Relaxed crystal structures

ZrP2O6F2 (P-3m1), relaxed in r2SCAN+D4:
{"group": "P-3m1", "cell": {"a": 5.458, "c": 5.854}, "sites": [["Zr", "1a", 0, 0, 0], ["P", "2d", "1/3", "2/3", 0.2704], ["O", "6i", 0.1796, 0.8204, 0.2015], ["F", "2d", "1/3", "2/3", 0.5348]]}

ErPSe4 (P-1), relaxed in r2SCAN+D4:
{"group": "P-1", "cell": {"a": 6.639, "b": 6.859, "c": 7.18, "alpha": 85.9, "beta": 87.93, "gamma": 82.73}, "sites": [["Er", "2i", 0.206, 0.2039, 0.0634], ["P", "2i", 0.3071, 0.7627, 0.8015], ["Se", "2i", 0.0835, 0.0273, 0.7388], ["Se", "2i", 0.1138, 0.5263, 0.7669], ["Se", "2i", 0.3903, 0.7736, 0.0979], ["Se", "2i", 0.4244, 0.2593, 0.379]]}

AgAlP2Se6 (C2), relaxed in r2SCAN+D4:
{"group": "C2", "cell": {"a": 6.344, "b": 10.997, "c": 7.093, "beta": 106.64}, "sites": [["Ag", "2a", 0, 0, 0], ["Al", "2a", 0, 0.6662, 0], ["P", "4c", 0.0525, 0.3333, 0.1634], ["Se", "4c", 0.2177, 0.5092, 0.2518], ["Se", "4c", 0.2252, 0.6759, 0.7515], ["Se", "4c", 0.2465, 0.8142, 0.2494]]}

CuAlP2S6 (R3), relaxed in r2SCAN+D4:
{"group": "R3", "cell": {"a": 5.949, "c": 19.432}, "sites": [["Cu", "3a", 0, 0, 0], ["Al", "3a", 0, 0, 0.4107], ["P", "3a", 0, 0, 0.6807], ["P", "3a", 0, 0, 0.7929], ["S", "9b", 0.0056, 0.3511, 0.1512], ["S", "9b", 0.0189, 0.6423, 0.9862]]}

CuAlP2S6 (P21/c), relaxed in r2SCAN+D4:
{"group": "P2_1/c", "cell": {"a": 5.954, "b": 10.312, "c": 13.609, "beta": 106.86}, "sites": [["Cu", "4e", 0.1721, 0.0817, 0.1365], ["Al", "4e", 0.2567, 0.0837, 0.7468], ["P", "4e", 0.2044, 0.7451, 0.1699], ["P", "4e", 0.3159, 0.7481, 0.8373], ["S", "4e", 0.0095, 0.7304, 0.8787], ["S", "4e", 0.0247, 0.0997, 0.8729], ["S", "4e", 0.0251, 0.5781, 0.1335], ["S", "4e", 0.4696, 0.5723, 0.3778], ["S", "4e", 0.4769, 0.0919, 0.623], ["S", "4e", 0.4935, 0.2388, 0.8673]]}
